Relaxed crystal structures

La4O4ICl3 (P4mm), relaxed in r2SCAN+rVV10:
{"group": "P4mm", "cell": {"a": 4.109, "c": 14.913}, "sites": [["La", "1a", 0, 0, 0], ["La", "1a", 0, 0, 0.4615], ["La", "1b", 0.5, 0.5, 0.1619], ["La", "1b", 0.5, 0.5, 0.6236], ["O", "2c", 0.5, 0, 0.0826], ["O", "2c", 0.5, 0, 0.5442], ["I", "1a", 0, 0, 0.7498], ["Cl", "1a", 0, 0, 0.2541], ["Cl", "1b", 0.5, 0.5, 0.3752], ["Cl", "1b", 0.5, 0.5, 0.9127]]}

Na5IO6 (C2/m), relaxed in r2SCAN+rVV10:
{"group": "C2/m", "cell": {"a": 5.691, "b": 9.704, "c": 5.593, "beta": 110.98}, "sites": [["I", "2a", 0, 0, 0], ["Na", "4g", 0, 0.3342, 0], ["Na", "2d", 0, 0.5, 0.5], ["Na", "4h", 0, 0.1725, 0.5], ["O", "4i", 0.7976, 0, 0.2036], ["O", "8j", 0.2089, 0.139, 0.2151]]}

KBa3IO7 (R3m), no spin, relaxed in r2SCAN+rVV10:
{"group": "R3m", "cell": {"a": 7.473, "c": 15.984}, "sites": [["I", "3a", 0, 0, 0], ["O", "9b", 0.1226, -0.1226, 0.0671], ["O", "9b", -0.1202, 0.1202, -0.0683], ["O", "3a", 0, 0, 0.5283], ["K", "3a", 0, 0, 0.384], ["Ba", "9b", -0.1719, 0.1719, 0.5602]]}

Ba4O3I2 (C222), relaxed in r2SCAN+rVV10:
{"group": "C222", "cell": {"a": 14.242, "b": 6.21, "c": 6.205}, "sites": [["Ba", "8l", 0.0905, 0.2679, 0.2678], ["O", "2b", 0, 0.5, 0], ["O", "2c", 0.5, 0, 0.5], ["O", "2d", 0, 0, 0.5], ["I", "4k", 0.25, 0.25, 0.7544]]}

Ba2CuO2I (R-3m), relaxed in r2SCAN+rVV10:
{"group": "R-3m", "cell": {"a": 4.327, "c": 30.347}, "sites": [["Cu", "3a", 0, 0, 0], ["I", "3b", 0, 0, 0.5], ["O", "6c", 0, 0, 0.0588], ["Ba", "6c", 0, 0, 0.253]]}

La2LuO4I (P4/mmm), relaxed in r2SCAN+rVV10:
{"group": "P4/mmm", "cell": {"a": 4.009, "c": 9.544}, "sites": [["Lu", "1a", 0, 0, 0], ["O", "4i", 0, 0.5, 0.1382], ["La", "2h", 0.5, 0.5, 0.2498], ["I", "1b", 0, 0, 0.5]]}

La4AsO4I (Cmmm), relaxed in r2SCAN+rVV10:
{"group": "Cmmm", "cell": {"a": 12.947, "b": 5.773, "c": 5.765}, "sites": [["As", "2a", 0, 0, 0], ["I", "2c", 0.5, 0, 0.5], ["La", "4g", 0.3412, 0, 0], ["La", "4h", 0.1545, 0, 0.5], ["O", "8m", 0.25, 0.25, 0.2549]]}
